Relaxed structures: C2/m Sb2AsS2(20-1) on Pnma Sb2S3(100)

2 cells of Sb2AsS2(20-1) on 2 of Sb2S3(100), with [010] along [010]; the film is strained by −1.9% and −2.6% in the plane and +1.1% along its normal. The learned potential PET-MAD placed the film on the substrate, for up to three pairs of terminations. DFT then relaxed up to 6 Å on each side of the interface, with the rest of the substrate held and the rest of the film rigid, and the same atoms of each slab alone.

The interface (20 As, 88 S and 72 Sb atoms), relaxed in r2SCAN+rVV10:
180
Lattice="3.8389 0 0 0 22.4402 0 0 0 64" pbc="T T F"
S 0.951 2.081 7.506
S 0.951 13.301 7.506
Sb 2.872 0.428 8.195
S 2.871 4.945 8.247
Sb 2.872 11.648 8.195
S 2.871 16.165 8.247
S 0.956 9.772 9.322
S 0.956 20.992 9.322
Sb 0.952 3.829 9.434
Sb 0.952 15.049 9.434
Sb 2.875 7.598 10.183
Sb 2.875 18.818 10.183
S 2.874 1.307 10.466
S 2.874 12.527 10.466
S 0.954 6.249 11.217
S 0.954 17.469 11.217
Sb 0.949 10.801 11.558
Sb 0.949 22.021 11.558
S 2.873 9.023 12.234
S 2.873 20.243 12.234
S 0.96 3.47 13.236
S 0.96 14.69 13.236
Sb 2.879 5.224 13.889
Sb 2.879 16.444 13.889
S 2.879 0.681 14.16
S 2.879 11.901 14.16
S 0.96 6.979 15.009
S 0.96 18.199 15.009
Sb 0.96 1.948 15.254
Sb 0.96 13.168 15.254
Sb 2.879 9.272 15.909
Sb 2.879 20.492 15.909
S 2.879 4.241 16.154
S 2.879 15.461 16.154
S 0.96 10.539 17.003
S 0.96 21.759 17.003
Sb 0.96 5.996 17.275
Sb 0.96 17.217 17.275
S 2.879 7.751 17.927
S 2.879 18.971 17.927
S 0.96 2.14 18.958
S 0.96 13.361 18.958
Sb 2.879 0.386 19.61
Sb 2.879 11.607 19.61
S 2.879 4.929 19.882
S 2.879 16.149 19.882
S 0.96 9.851 20.73
S 0.96 21.071 20.73
Sb 0.96 3.662 20.975
Sb 0.96 14.882 20.975
Sb 2.879 7.558 21.631
Sb 2.879 18.778 21.631
S 2.879 1.369 21.876
S 2.879 12.589 21.876
S 0.96 6.291 22.724
S 0.96 17.512 22.724
Sb 0.96 10.834 22.996
Sb 0.96 22.054 22.996
S 2.879 9.08 23.648
S 2.879 20.3 23.648
S 0.966 3.436 24.703
S 0.967 14.665 24.652
Sb 2.888 5.242 25.334
Sb 2.89 16.447 25.317
S 2.886 11.918 25.61
S 2.885 0.674 25.684
S 0.965 6.974 26.369
S 0.967 18.128 26.434
Sb 0.966 1.996 26.737
Sb 0.967 13.219 26.694
Sb 2.884 9.477 27.305
Sb 2.885 20.602 27.367
S 2.885 4.244 27.599
S 2.887 15.405 27.564
S 0.965 10.621 28.502
S 0.966 21.722 28.587
Sb 0.965 6.093 28.678
Sb 0.966 17.2 28.722
S 2.884 7.812 29.258
S 2.886 18.886 29.272
Sb 0.964 14.176 31.562
Sb 2.885 2.979 31.69
As 2.884 16.023 31.808
Sb 0.966 9.314 31.898
S 2.884 11.313 31.853
Sb 2.885 20.697 31.913
S 0.965 0.244 31.977
As 0.965 4.818 31.957
S 0.965 18.815 32.18
S 2.885 7.485 32.353
S 0.965 13.526 33.931
S 2.884 2.337 34.072
As 2.883 16.279 34.249
S 0.965 9.695 34.328
Sb 2.884 11.652 34.278
Sb 0.964 0.475 34.401
As 0.965 5.047 34.402
S 2.884 20.932 34.359
Sb 0.964 18.108 34.56
Sb 2.885 6.867 34.743
Sb 0.965 3.101 37.153
Sb 2.885 14.321 37.153
S 2.883 0.297 37.429
As 2.884 4.93 37.423
Sb 2.884 9.517 37.411
S 0.964 11.517 37.429
As 0.965 16.15 37.423
Sb 0.965 20.737 37.411
S 0.967 7.685 37.712
S 2.886 18.905 37.712
S 0.965 2.461 39.577
S 2.884 13.681 39.577
S 2.884 9.841 39.85
S 0.964 21.061 39.85
Sb 2.884 0.625 39.87
As 2.886 5.213 39.863
Sb 0.965 11.845 39.87
As 0.966 16.433 39.863
Sb 0.967 7.041 40.133
Sb 2.887 18.261 40.133
Sb 2.885 3.211 42.647
Sb 0.965 14.431 42.647
S 0.964 0.408 42.923
As 0.965 5.04 42.916
Sb 0.965 9.627 42.904
S 2.883 11.628 42.923
As 2.884 16.26 42.916
Sb 2.884 20.847 42.904
S 2.886 7.796 43.206
S 0.967 19.016 43.206
S 2.884 2.572 45.07
S 0.965 13.792 45.07
S 0.964 9.951 45.343
S 2.884 21.171 45.343
Sb 0.965 0.735 45.363
As 0.966 5.323 45.356
Sb 2.884 11.955 45.363
As 2.886 16.543 45.356
Sb 2.887 7.151 45.627
Sb 0.967 18.371 45.627
Sb 0.965 3.322 48.14
Sb 2.885 14.542 48.14
S 2.883 0.518 48.416
As 2.884 5.151 48.41
Sb 2.884 9.737 48.398
S 0.964 11.738 48.416
As 0.965 16.371 48.41
Sb 0.965 20.957 48.398
S 0.967 7.906 48.699
S 2.886 19.126 48.699
S 0.965 2.682 50.563
S 2.884 13.902 50.563
As 2.886 5.433 50.849
S 2.884 10.062 50.836
As 0.966 16.653 50.849
S 0.964 21.282 50.836
Sb 2.884 0.846 50.856
Sb 0.965 12.066 50.856
Sb 0.967 7.261 51.12
Sb 2.887 18.482 51.12
Sb 2.877 3.477 53.653
Sb 0.958 14.697 53.653
S 0.963 0.719 53.9
As 0.959 5.311 53.902
Sb 0.961 9.948 53.872
S 2.882 11.939 53.9
As 2.878 16.531 53.902
Sb 2.881 21.169 53.872
S 2.884 8.085 54.145
S 0.964 19.305 54.145
S 2.882 2.839 56.065
S 0.962 14.059 56.065
Sb 0.963 0.992 56.342
As 0.963 5.612 56.32
S 0.963 10.219 56.296
Sb 2.882 12.212 56.342
As 2.883 16.832 56.32
S 2.883 21.439 56.296
Sb 2.883 7.445 56.523
Sb 0.964 18.665 56.523

The strained slab of C2/m Sb2AsS2(20-1) alone (20 As, 40 S and 40 Sb atoms), relaxed in r2SCAN+rVV10:
100
Lattice="3.8389 0 0 0 22.4402 0 0 0 38.4" pbc="T T F"
Sb 2.883 2.92 6.787
Sb 0.964 14.142 6.787
S 0.964 0.104 7.027
As 0.964 4.756 7.006
Sb 0.964 9.335 6.973
S 2.884 11.326 7.026
As 2.883 15.977 7.005
Sb 2.883 20.554 6.975
S 2.884 7.493 7.292
S 0.964 18.712 7.291
S 2.884 2.251 9.159
S 0.964 13.471 9.158
As 0.964 5.008 9.43
S 0.965 9.622 9.398
As 2.884 16.228 9.429
S 2.884 20.843 9.4
Sb 0.964 0.389 9.451
Sb 2.883 11.609 9.451
Sb 2.884 6.837 9.703
Sb 0.965 18.057 9.702
Sb 0.967 3.06 12.221
Sb 2.887 14.28 12.221
S 2.885 0.257 12.497
As 2.886 4.889 12.491
Sb 2.886 9.476 12.479
S 0.966 11.477 12.497
As 0.967 16.11 12.491
Sb 0.967 20.696 12.479
S 0.969 7.645 12.78
S 2.888 18.865 12.78
S 0.967 2.421 14.645
S 2.886 13.641 14.645
Sb 2.886 0.585 14.938
As 2.888 5.172 14.93
S 2.886 9.8 14.917
Sb 0.967 11.805 14.938
As 0.969 16.392 14.93
S 0.967 21.02 14.917
Sb 0.97 7 15.201
Sb 2.889 18.22 15.201
Sb 2.887 3.171 17.714
Sb 0.967 14.391 17.714
S 0.966 0.367 17.991
As 0.967 5 17.984
Sb 0.967 9.587 17.972
S 2.885 11.587 17.991
As 2.886 16.22 17.984
Sb 2.886 20.807 17.972
S 2.888 7.755 18.273
S 0.969 18.975 18.273
S 2.886 2.531 20.138
S 0.967 13.752 20.138
Sb 0.967 0.695 20.431
As 0.969 5.282 20.424
S 0.967 9.911 20.411
Sb 2.886 11.915 20.431
As 2.888 16.503 20.424
S 2.886 21.131 20.411
Sb 2.889 7.111 20.694
Sb 0.97 18.331 20.694
Sb 0.967 3.281 23.208
Sb 2.887 14.501 23.208
S 2.885 0.478 23.484
As 2.886 5.11 23.478
Sb 2.886 9.697 23.465
S 0.966 11.698 23.484
As 0.967 16.33 23.478
Sb 0.967 20.917 23.465
S 0.969 7.866 23.767
S 2.888 19.086 23.767
S 0.967 2.642 25.631
S 2.886 13.862 25.631
Sb 2.886 0.805 25.924
As 2.888 5.393 25.917
S 2.886 10.021 25.904
Sb 0.967 12.025 25.924
As 0.969 16.613 25.917
S 0.967 21.241 25.904
Sb 0.97 7.221 26.188
Sb 2.889 18.441 26.188
Sb 2.879 3.437 28.72
Sb 0.96 14.657 28.72
Sb 0.963 9.908 28.939
Sb 2.883 21.128 28.939
S 0.965 0.678 28.967
As 0.961 5.271 28.97
S 2.885 11.899 28.967
As 2.881 16.491 28.97
S 2.886 8.045 29.213
S 0.967 19.265 29.213
S 2.884 2.799 31.133
S 0.965 14.019 31.133
Sb 0.965 0.952 31.41
As 0.966 5.572 31.388
S 0.966 10.178 31.364
Sb 2.884 12.172 31.41
As 2.885 16.792 31.388
S 2.885 21.398 31.364
Sb 2.886 7.405 31.591
Sb 0.966 18.625 31.591
